Relaxed structures from a DFT study of an O vacancy in a stack of orthorhombic Hf0.5Zr0.5O2 between TiN(111) electrodes with 5.6 more O per nm²

They can include metastable forms and reference structures, such as a clean host or a free molecule. Learned potentials proposed many of the starting structures, and made any amorphous part.

A periodic cell (Hf36N60O161Ti80Zr36), relaxed in r2SCAN:
373
Lattice="15.1531 0 0 0 10.5307 0 -0.4786 1.3889 25.1728" pbc="T T T"
Ti 1.723 2.484 0.033
Ti 7.706 2.503 0.015
Ti 10.66 2.504 -0.002
Ti 4.69 2.561 0.004
Ti 3.222 5.121 0.038
Ti 9.197 5.08 0.035
Ti 12.302 5.227 0.018
Ti 1.717 7.762 0.029
Ti 4.656 7.828 0.001
Ti 7.742 7.795 0.008
Ti 10.742 7.807 0.022
Ti 9.198 10.335 0.037
Ti 3.18 10.356 0.043
N 12.259 3.446 1.005
N 1.675 0.758 1.13
N 4.692 0.787 1.117
N 7.706 0.767 1.129
N 10.725 0.76 1.101
N 13.786 0.828 1.054
N 0.189 3.427 1.077
N 6.203 3.428 1.108
N 1.664 6.014 1.107
N 7.708 6.034 1.118
N 10.758 6.007 1.073
N 4.7 6.064 1.132
N 13.79 6.076 1.117
N 0.146 8.69 1.065
N 6.207 8.687 1.105
N 12.283 8.711 1.079
N 3.197 3.393 1.158
N 9.197 3.365 1.163
N 9.23 8.631 1.158
N 3.186 8.653 1.166
Ti 13.801 4.306 2.248
Ti 9.234 1.643 2.304
Ti 0.129 1.654 2.279
Ti 3.17 1.651 2.303
Ti 6.204 1.67 2.303
Ti 12.287 1.682 2.254
Ti 1.671 4.286 2.289
Ti 4.707 4.281 2.326
Ti 7.696 4.272 2.319
Ti 10.732 4.269 2.276
Ti 0.126 6.931 2.29
Ti 3.2 6.929 2.313
Ti 6.203 6.929 2.3
Ti 9.24 6.917 2.304
Ti 12.284 6.941 2.292
Ti 4.696 9.538 2.32
Ti 7.716 9.541 2.323
Ti 10.74 9.549 2.284
Ti 1.676 9.556 2.291
Ti 13.785 9.59 2.262
N 1.656 2.542 3.534
N 10.754 2.535 3.53
N 13.785 2.554 3.507
N 0.144 5.179 3.524
N 12.271 5.179 3.513
N 1.652 7.803 3.532
N 10.759 7.799 3.539
N 13.787 7.818 3.519
N 0.142 10.446 3.525
N 12.273 10.454 3.509
N 4.696 2.526 3.563
N 7.718 2.517 3.571
N 3.18 5.17 3.551
N 6.203 5.152 3.567
N 9.228 5.151 3.551
N 4.7 7.796 3.57
N 7.721 7.782 3.568
N 3.182 10.435 3.553
N 6.203 10.416 3.562
N 9.227 10.417 3.556
Ti 7.701 0.749 4.819
Ti 1.65 0.8 4.782
Ti 4.702 0.775 4.804
Ti 10.747 0.785 4.779
Ti 13.785 0.789 4.769
Ti 0.135 3.428 4.768
Ti 3.175 3.416 4.799
Ti 6.218 3.374 4.837
Ti 9.239 3.416 4.798
Ti 12.28 3.434 4.752
Ti 4.7 6.04 4.804
Ti 7.703 6.018 4.816
Ti 10.744 6.044 4.784
Ti 13.79 6.048 4.784
Ti 1.651 6.062 4.78
Ti 6.219 8.639 4.836
Ti 0.135 8.693 4.771
Ti 3.17 8.682 4.8
Ti 9.24 8.674 4.797
Ti 12.286 8.699 4.758
N 3.174 1.686 5.949
N 12.274 1.692 5.943
N 1.651 4.314 5.949
N 10.752 4.32 5.935
N 10.756 9.588 5.929
N 6.197 1.612 6.029
N 9.248 1.641 5.977
N 0.147 1.671 5.974
N 7.726 4.239 6.04
N 4.678 4.272 5.993
N 13.772 4.311 5.966
N 0.151 6.936 5.974
N 6.198 6.876 6.029
N 9.251 6.906 5.979
N 3.174 6.953 5.955
N 12.275 6.953 5.95
N 4.679 9.539 5.99
N 7.728 9.505 6.04
N 1.653 9.582 5.952
N 13.776 9.581 5.961
Ti 1.696 2.571 7.045
Ti 10.778 2.595 7.032
Ti 3.146 5.219 7.047
Ti 12.213 5.195 7.029
Ti 1.692 7.836 7.049
Ti 10.782 7.868 7.036
Ti 3.152 10.487 7.048
Ti 12.22 10.465 7.024
Ti 7.733 2.438 7.108
Ti 4.66 2.532 7.095
Ti 13.782 2.572 7.05
Ti 6.19 5.106 7.102
Ti 0.154 5.179 7.061
Ti 9.259 5.171 7.089
Ti 7.736 7.706 7.108
Ti 4.666 7.802 7.094
Ti 13.787 7.84 7.053
Ti 0.153 10.443 7.058
Ti 6.191 10.369 7.105
Ti 9.266 10.433 7.086
O 1.632 0.846 8.336
O 10.756 0.858 8.268
O 3.168 3.489 8.288
O 12.3 3.485 8.33
O 1.633 6.111 8.341
O 10.75 6.143 8.28
O 3.171 8.755 8.287
O 12.309 8.765 8.306
O 4.563 0.631 8.534
O 7.555 0.626 8.528
O 13.973 0.806 8.523
O 6.355 3.237 8.525
O 9.362 3.264 8.522
O -0.028 3.432 8.523
O 4.557 5.898 8.527
O 7.545 5.882 8.518
O 13.983 6.07 8.535
O 6.366 8.516 8.536
O 9.363 8.522 8.515
O -0.034 8.702 8.536
Hf 0.469 1.777 9.782
Hf 13.46 4.417 9.78
Hf 0.464 7.037 9.79
Hf 13.461 9.676 9.772
Hf 5.87 1.559 9.892
Hf 8.034 4.188 9.871
Hf 5.858 6.816 9.888
Hf 8.017 9.458 9.853
Hf 10.615 1.95 9.995
Hf 3.297 4.584 10.019
Hf 10.58 7.196 10.023
Hf 3.306 9.848 10.018
O 12.079 5.79 10.612
O 12.088 11.082 10.624
O 1.839 3.181 10.652
O 9.246 5.744 10.717
O 1.839 8.447 10.651
O 9.307 11.067 10.75
O 4.601 3.137 10.782
O 4.61 8.411 10.786
O 12.013 8.528 10.821
O 1.911 0.637 10.872
O 7.218 2.589 10.939
O 12.018 3.257 10.857
O 6.653 5.193 10.904
O 1.9 5.899 10.876
O 7.215 7.833 10.942
O 6.702 10.487 10.946
O 14.511 3.186 11.133
O 14.502 8.443 11.146
O 14.572 11.075 11.133
O 14.562 5.821 11.16
O 9.432 8.635 11.192
O 4.443 0.671 11.26
O 9.482 3.298 11.252
O 4.428 5.942 11.258
Zr 13.044 1.914 12.144
Zr 3.072 2.118 12.094
Zr 10.856 4.695 12.088
Zr 3.074 7.386 12.096
Zr 10.85 10.015 12.057
Zr 0.895 4.556 12.179
Zr 13.036 7.203 12.158
Zr 0.9 9.824 12.169
O 10.662 6.812 12.264
Zr 8.442 1.689 12.412
Zr 5.462 4.338 12.426
Zr 8.455 7.016 12.417
Zr 5.454 9.619 12.445
O 1.65 3.068 13.444
O 11.823 3.201 13.404
O 12.397 5.64 13.378
O 7.073 5.774 13.424
O 2.122 5.852 13.442
O 1.644 8.338 13.443
O 6.889 8.397 13.444
O 11.899 8.54 13.416
O 12.291 10.984 13.417
O 2.106 11.112 13.447
O 6.868 3.127 13.458
O 7.023 11.027 13.456
O 4.312 2.67 13.702
O 4.327 7.938 13.7
O 9.602 10.541 13.666
O 9.652 5.209 13.761
O 14.194 2.445 13.882
O -0.196 5.064 13.934
O 14.196 7.702 13.881
O -0.241 10.358 13.886
O 9.212 2.578 14.076
O 4.706 5.247 14.098
O 9.204 7.872 14.12
O 4.68 10.518 14.112
Hf 10.905 1.604 14.614
Hf 10.928 6.873 14.568
Hf 0.715 1.569 14.708
Hf 5.82 1.64 14.742
Hf 3.023 4.245 14.667
Hf 13.251 4.186 14.671
Hf 8.095 4.251 14.723
Hf 0.715 6.831 14.704
Hf 5.841 6.896 14.732
Hf 3.009 9.506 14.673
Hf 8.092 9.538 14.731
Hf 13.244 9.493 14.687
O 11.853 2.964 15.903
O 12.189 5.608 15.854
O 11.841 8.233 15.899
O 12.185 10.864 15.923
O 1.747 2.957 15.964
O 6.779 3.01 16.009
O 2.093 5.595 15.978
O 7.129 5.635 15.978
O 1.743 8.221 15.961
O 6.79 8.275 15.999
O 2.078 10.857 15.985
O 7.126 10.913 15.986
O 9.823 6.358 16.334
O -0.307 1.043 16.448
O 9.813 1.078 16.37
O 4.115 3.722 16.418
O 4.113 8.977 16.414
O 14.24 8.96 16.438
O 4.773 1.133 16.514
O 9.144 3.74 16.463
O 14.225 3.69 16.459
O -0.29 6.315 16.453
O 4.783 6.398 16.503
O 9.134 9.035 16.487
Zr 13.19 1.936 17.218
Zr 10.824 4.606 17.16
Zr 13.201 7.217 17.184
Zr 10.81 9.856 17.221
Zr 3.109 1.969 17.293
Zr 8.192 1.965 17.252
Zr 0.724 4.573 17.273
Zr 5.749 4.607 17.283
Zr 3.108 7.223 17.268
Zr 8.211 7.214 17.254
Zr 0.714 9.849 17.29
Zr 5.747 9.862 17.267
O 12.184 5.867 18.419
O 11.824 3.233 18.461
O 7.122 5.93 18.546
O 11.848 8.494 18.466
O 12.177 11.138 18.524
O 7.136 11.171 18.533
O 1.755 3.273 18.581
O 6.811 3.293 18.579
O 2.078 5.898 18.573
O 1.766 8.542 18.564
O 6.776 8.547 18.598
O 2.064 11.177 18.587
O 14.251 2.542 18.934
O 9.764 5.215 18.859
O 14.253 7.848 18.924
O 4.155 2.603 19.022
O 9.191 2.572 18.985
O -0.321 5.204 18.979
O 4.729 5.222 19.043
O 4.124 7.834 19.024
O 9.21 7.847 18.959
O -0.317 10.461 19.022
O 4.714 10.476 18.991
O 9.783 10.468 18.959
Hf 13.157 4.277 19.701
Hf 10.881 6.909 19.723
Hf 0.695 1.681 19.825
Hf 5.814 1.677 19.774
Hf 10.838 1.673 19.769
Hf 8.191 4.33 19.804
Hf 0.697 6.947 19.774
Hf 5.776 6.943 19.819
Hf 3.117 9.547 19.837
Hf 8.168 9.547 19.8
Hf 13.164 9.528 19.761
Hf 3.1 4.31 19.86
O 12.158 5.604 20.93
O 11.841 2.979 21.037
O 11.814 8.252 21.024
O 6.999 5.602 21.074
O 7.112 10.857 21.079
O 12.2 10.927 21.13
O 1.701 2.989 21.177
O 6.772 2.981 21.165
O 2.123 5.646 21.191
O 6.8 8.221 21.221
O 1.711 8.266 21.15
O 2.136 10.874 21.178
O 14.213 3.633 21.34
O 9.656 6.229 21.264
O 9.215 3.633 21.443
O -0.33 6.34 21.412
O 14.173 8.955 21.412
O 9.734 11.531 21.4
O 4.751 11.554 21.424
O 4.128 3.648 21.545
O 4.196 8.822 21.502
O 9.213 8.884 21.468
O -0.301 11.536 21.522
Zr 8.191 1.934 22.234
Zr 10.817 9.815 22.224
Zr 3.152 1.924 22.268
Zr 13.278 2.052 22.337
Zr 10.84 4.672 22.296
Zr 3.235 7.079 22.268
Zr 8.202 7.102 22.293
Zr 0.622 9.773 22.259
Zr 0.467 4.694 22.365
Zr 5.674 4.696 22.406
Zr 5.703 9.93 22.4
Zr 13.262 7.248 22.515
O 11.683 6.275 23.301
O 14.037 5.459 23.599
O 11.833 3.183 23.727
O 11.86 8.783 23.705
O -0.294 3.002 23.818
O 9.561 5.289 23.797
O 4.215 5.732 23.75
O 7.031 5.825 23.751
O -0.259 8.373 23.806
O 7.175 10.997 23.773
O 5.707 3.157 23.916
O 1.413 5.644 23.949
O 2.734 8.255 23.944
O 5.722 8.464 23.92
O 1.223 10.889 23.924
O 4.218 10.942 23.853
O 13.316 11.152 23.88
O 8.653 2.837 23.996
O 2.728 2.958 23.979
O 8.726 8.178 23.976
O 10.219 10.881 23.959
Ti 13.387 3.976 25.081
Ti -0.355 6.596 25.099
Ti 13.308 9.191 25.102
Ti -0.296 11.866 25.142
Ti 5.689 6.581 25.163
Ti 5.714 11.839 25.159
Ti 11.774 11.86 25.151

A periodic cell (Hf36N60O161Ti80Zr36, net moment 1 μB), relaxed in HSE06:
373
Lattice="15.1531 0 0 0 10.5307 0 -0.4786 1.3889 25.1728" pbc="T T T"
Ti 10.675 2.455 0.032
Ti 10.772 7.764 0.032
Ti 12.259 10.423 0.025
Ti 7.682 2.408 0.077
Ti 1.717 2.49 0.089
Ti 3.226 5.081 0.055
Ti 9.22 5.063 0.055
Ti 12.318 5.18 0.066
Ti 7.708 7.703 0.06
Ti 1.711 7.769 0.079
Ti 3.199 10.315 0.056
Ti 9.235 10.338 0.073
N 1.677 0.725 1.127
N 10.748 0.743 1.144
N 4.71 0.763 1.127
N 13.77 0.841 1.088
N 0.193 3.437 1.099
N 6.195 3.411 1.116
N 12.249 3.436 1.052
N 1.671 5.994 1.114
N 4.717 6.046 1.143
N 10.776 5.987 1.097
N 0.141 8.683 1.08
N 6.204 8.673 1.12
N 12.29 8.689 1.095
N 7.748 0.721 1.172
N 9.186 3.334 1.181
N 3.191 3.389 1.192
N 7.752 5.988 1.151
N 13.783 6.07 1.185
N 3.171 8.647 1.195
N 9.223 8.605 1.16
Ti 6.255 1.607 2.327
Ti 9.249 1.633 2.306
Ti 0.157 1.655 2.292
Ti 3.177 1.665 2.276
Ti 12.272 1.71 2.26
Ti 1.698 4.315 2.315
Ti 7.674 4.308 2.316
Ti 10.726 4.291 2.274
Ti 13.826 4.3 2.253
Ti 0.154 6.917 2.312
Ti 3.224 6.944 2.283
Ti 6.263 6.88 2.319
Ti 9.264 6.897 2.293
Ti 12.281 6.968 2.283
Ti 4.681 9.452 2.346
Ti 1.715 9.583 2.328
Ti 7.696 9.58 2.332
Ti 10.747 9.564 2.273
Ti 13.803 9.579 2.25
Ti 4.699 4.194 2.367
N 1.672 2.539 3.53
N 10.76 2.515 3.535
N 13.786 2.554 3.51
N 0.16 5.17 3.531
N 12.273 5.174 3.521
N 1.664 7.799 3.527
N 10.767 7.781 3.534
N 13.791 7.818 3.521
N 0.158 10.432 3.522
N 12.285 10.446 3.511
N 4.708 2.518 3.565
N 7.72 2.499 3.568
N 6.198 5.127 3.569
N 9.216 5.143 3.559
N 3.193 5.156 3.551
N 4.71 7.783 3.575
N 7.724 7.764 3.564
N 3.191 10.419 3.552
N 6.2 10.391 3.566
N 9.222 10.4 3.56
Ti 10.753 0.748 4.785
Ti 1.629 0.78 4.794
Ti 4.675 0.772 4.761
Ti 13.799 0.775 4.765
Ti 0.132 3.412 4.777
Ti 3.185 3.373 4.837
Ti 9.273 3.39 4.788
Ti 12.293 3.405 4.771
Ti 1.637 6.043 4.8
Ti 4.679 6.035 4.759
Ti 7.696 5.976 4.843
Ti 10.749 6.009 4.787
Ti 13.801 6.035 4.788
Ti 3.175 8.638 4.838
Ti 9.267 8.64 4.786
Ti 0.118 8.684 4.779
Ti 12.296 8.672 4.778
Ti 7.697 0.705 4.853
Ti 6.242 3.36 4.851
Ti 6.235 8.627 4.854
N 0.15 1.685 5.945
N 3.169 1.671 5.918
N 12.264 1.697 5.924
N 1.671 4.325 5.94
N 10.762 4.314 5.899
N 13.774 4.315 5.946
N 3.183 6.938 5.925
N 0.162 6.954 5.948
N 12.267 6.962 5.931
N 1.669 9.59 5.945
N 10.759 9.581 5.893
N 13.773 9.586 5.94
N 6.182 1.591 6.01
N 9.246 1.627 5.965
N 7.758 4.237 6.013
N 4.697 4.277 5.978
N 6.19 6.85 6.009
N 9.248 6.89 5.966
N 4.695 9.545 5.97
N 7.76 9.503 6.013
Ti 1.704 2.578 7.005
Ti 10.754 2.602 7
Ti 13.793 2.57 7.028
Ti 0.15 5.197 7.044
Ti 3.18 5.232 7.018
Ti 12.214 5.206 6.986
Ti 1.71 7.836 7.014
Ti 13.804 7.84 7.03
Ti 10.761 7.875 7.004
Ti 0.15 10.465 7.038
Ti 3.195 10.502 7.018
Ti 12.223 10.475 6.982
Ti 4.668 2.501 7.107
Ti 7.725 2.464 7.071
Ti 6.191 5.065 7.114
Ti 9.269 5.147 7.096
Ti 7.731 7.735 7.071
Ti 4.686 7.778 7.104
Ti 6.193 10.336 7.107
Ti 9.275 10.407 7.099
O 1.626 0.865 8.316
O 10.755 0.856 8.257
O 3.174 3.489 8.273
O 12.308 3.498 8.303
O 1.629 6.128 8.323
O 10.752 6.137 8.268
O 3.172 8.759 8.272
O 12.316 8.776 8.28
O 4.554 0.621 8.532
O 7.526 0.583 8.517
O 13.989 0.773 8.52
O 6.365 3.198 8.51
O 9.358 3.25 8.514
O -0.047 3.399 8.518
O 7.518 5.838 8.509
O 4.55 5.884 8.529
O 13.999 6.036 8.532
O 6.376 8.474 8.522
O 9.36 8.505 8.508
O -0.054 8.67 8.533
Hf 0.47 1.757 9.774
Hf 13.455 4.395 9.769
Hf 0.465 7.019 9.783
Hf 13.456 9.653 9.76
Hf 5.872 1.533 9.885
Hf 8.037 4.167 9.871
Hf 5.86 6.79 9.884
Hf 8.018 9.433 9.852
Hf 10.613 1.922 10.001
Hf 3.296 4.56 10.021
Hf 10.581 7.173 10.021
Hf 3.302 9.824 10.021
O 12.076 5.767 10.623
O 12.086 11.06 10.635
O 1.836 3.161 10.661
O 9.244 5.728 10.726
O 1.835 8.428 10.661
O 4.604 3.12 10.792
O 4.611 8.393 10.794
O 12.012 8.504 10.814
O 9.3 11.047 10.758
O 1.907 0.614 10.868
O 7.241 2.545 10.921
O 12.016 3.234 10.851
O 6.636 5.151 10.897
O 1.899 5.876 10.871
O 7.236 7.791 10.925
O 6.678 10.441 10.931
O 14.503 3.168 11.126
O 14.495 8.426 11.137
O 14.573 11.059 11.128
O 9.489 3.287 11.249
O 14.565 5.804 11.151
O 9.44 8.62 11.189
O 4.435 0.659 11.255
O 4.422 5.929 11.255
Zr 13.038 1.904 12.147
Zr 3.071 2.112 12.096
Zr 10.857 4.687 12.091
Zr 3.073 7.381 12.099
Zr 10.847 10.009 12.062
Zr 0.897 4.548 12.18
Zr 13.03 7.196 12.16
Zr 0.9 9.816 12.173
O 10.663 6.798 12.256
Zr 8.455 1.687 12.414
Zr 5.441 4.337 12.428
Zr 8.464 7.008 12.416
Zr 5.436 9.617 12.444
O 1.649 3.065 13.444
O 6.862 3.134 13.448
O 11.829 3.201 13.398
O 12.383 5.643 13.386
O 7.069 5.781 13.42
O 2.106 5.851 13.437
O 1.645 8.336 13.445
O 6.882 8.402 13.433
O 11.9 8.535 13.407
O 7.022 11.033 13.447
O 12.282 10.982 13.42
O 2.091 11.11 13.441
O 4.313 2.678 13.691
O 9.638 5.216 13.741
O 4.326 7.946 13.69
O 9.594 10.549 13.656
O 14.187 2.444 13.872
O -0.203 5.063 13.919
O 14.191 7.702 13.867
O -0.247 10.357 13.876
O 9.212 2.587 14.066
O 4.696 5.255 14.087
O 9.203 7.88 14.102
O 4.674 10.524 14.1
Hf 10.901 1.607 14.619
Hf 10.92 6.872 14.573
Hf 0.706 1.568 14.711
Hf 5.818 1.642 14.738
Hf 3.016 4.247 14.669
Hf 13.248 4.188 14.677
Hf 8.087 4.255 14.721
Hf 0.705 6.831 14.707
Hf 5.837 6.899 14.728
Hf 3.004 9.51 14.676
Hf 8.084 9.539 14.727
Hf 13.239 9.49 14.69
O 11.862 2.958 15.909
O 12.165 5.599 15.865
O 11.854 8.224 15.898
O 12.164 10.857 15.93
O 1.756 2.951 15.966
O 6.787 3.009 16.005
O 2.07 5.59 15.982
O 7.11 5.636 15.977
O 1.754 8.213 15.965
O 6.797 8.277 15.994
O 2.052 10.85 15.985
O 7.109 10.913 15.985
O 9.801 6.359 16.335
O 14.821 1.04 16.445
O 9.794 1.082 16.371
O 4.121 3.726 16.414
O 14.835 6.31 16.445
O 4.117 8.981 16.414
O 14.251 8.954 16.432
O 4.754 1.137 16.506
O 9.149 3.743 16.459
O 14.237 3.683 16.453
O 4.763 6.402 16.498
O 9.142 9.035 16.48
Zr 13.188 1.949 17.23
Zr 10.808 4.622 17.176
Zr 13.196 7.23 17.196
Zr 10.796 9.873 17.235
Zr 3.109 1.989 17.3
Zr 8.189 1.98 17.255
Zr 0.71 4.588 17.282
Zr 5.739 4.622 17.283
Zr 3.105 7.238 17.277
Zr 8.204 7.23 17.257
Zr 0.7 9.863 17.299
Zr 5.736 9.879 17.266
O 12.167 5.892 18.428
O 11.822 3.257 18.465
O 7.112 5.944 18.538
O 11.842 8.516 18.462
O 7.126 11.189 18.53
O 12.163 11.161 18.528
O 1.752 3.299 18.578
O 6.803 3.31 18.572
O 2.061 5.924 18.573
O 1.761 8.568 18.568
O 6.77 8.565 18.582
O 2.054 11.201 18.583
O 14.242 2.568 18.936
O 9.754 5.234 18.869
O 14.246 7.875 18.921
O 4.146 2.628 19.017
O 9.182 2.591 18.982
O -0.333 5.23 18.974
O 4.718 5.243 19.023
O 4.112 7.857 19.027
O 9.194 7.866 18.958
O -0.326 10.487 19.019
O 4.707 10.497 18.981
O 9.775 10.487 18.965
Hf 13.144 4.303 19.718
Hf 10.863 6.928 19.742
Hf 0.69 1.703 19.829
Hf 5.807 1.698 19.776
Hf 10.829 1.697 19.78
Hf 8.18 4.34 19.815
Hf 0.684 6.969 19.787
Hf 5.768 6.958 19.811
Hf 13.153 9.547 19.77
Hf 3.112 9.574 19.843
Hf 8.15 9.566 19.806
Hf 3.094 4.339 19.87
O 12.123 5.621 20.944
O 11.848 3.001 21.043
O 11.805 8.286 21.02
O 6.981 5.626 21.072
O 7.091 10.884 21.088
O 12.186 10.956 21.138
O 1.718 3.01 21.17
O 6.784 3 21.159
O 2.108 5.683 21.201
O 6.799 8.245 21.197
O 1.71 8.297 21.165
O 2.12 10.902 21.182
O 14.221 3.656 21.35
O 9.637 6.257 21.297
O -0.357 6.366 21.415
O 14.172 8.98 21.419
O 4.726 11.577 21.415
O 9.719 11.557 21.412
O 4.133 3.672 21.549
O 9.217 3.654 21.456
O 4.191 8.846 21.514
O 9.2 8.911 21.477
O -0.309 11.562 21.53
Zr 8.182 1.959 22.247
Zr 10.802 9.852 22.226
Zr 3.148 1.968 22.263
Zr 13.279 2.09 22.336
Zr 10.825 4.711 22.328
Zr 3.236 7.118 22.264
Zr 8.175 7.149 22.291
Zr 0.611 9.803 22.268
Zr 0.439 4.749 22.396
Zr 5.669 4.74 22.419
Zr 5.685 9.984 22.424
Zr 13.243 7.299 22.548
O 11.677 6.322 23.336
O 14.051 5.522 23.612
O 11.915 8.871 23.646
O 11.86 3.23 23.721
O 4.22 5.752 23.729
O 7.013 5.875 23.727
O -0.276 3.065 23.832
O 9.584 5.267 23.841
O -0.219 8.4 23.807
O 4.232 10.947 23.838
O 7.139 11.041 23.771
O 5.728 3.195 23.902
O 5.741 8.489 23.903
O 1.245 10.868 23.932
O 13.337 11.231 23.895
O 8.658 2.819 24.014
O 2.749 2.939 24.004
O 1.439 5.62 23.963
O 2.764 8.228 23.978
O 8.723 8.155 23.986
O 10.224 10.879 23.98
Ti 13.382 4.001 25.074
Ti -0.382 6.632 25.114
Ti 5.702 6.653 25.13
Ti 13.312 9.124 25.089
Ti -0.314 11.867 25.135
Ti 5.735 11.898 25.136
Ti 4.205 3.991 25.152
Ti 4.17 9.257 25.153
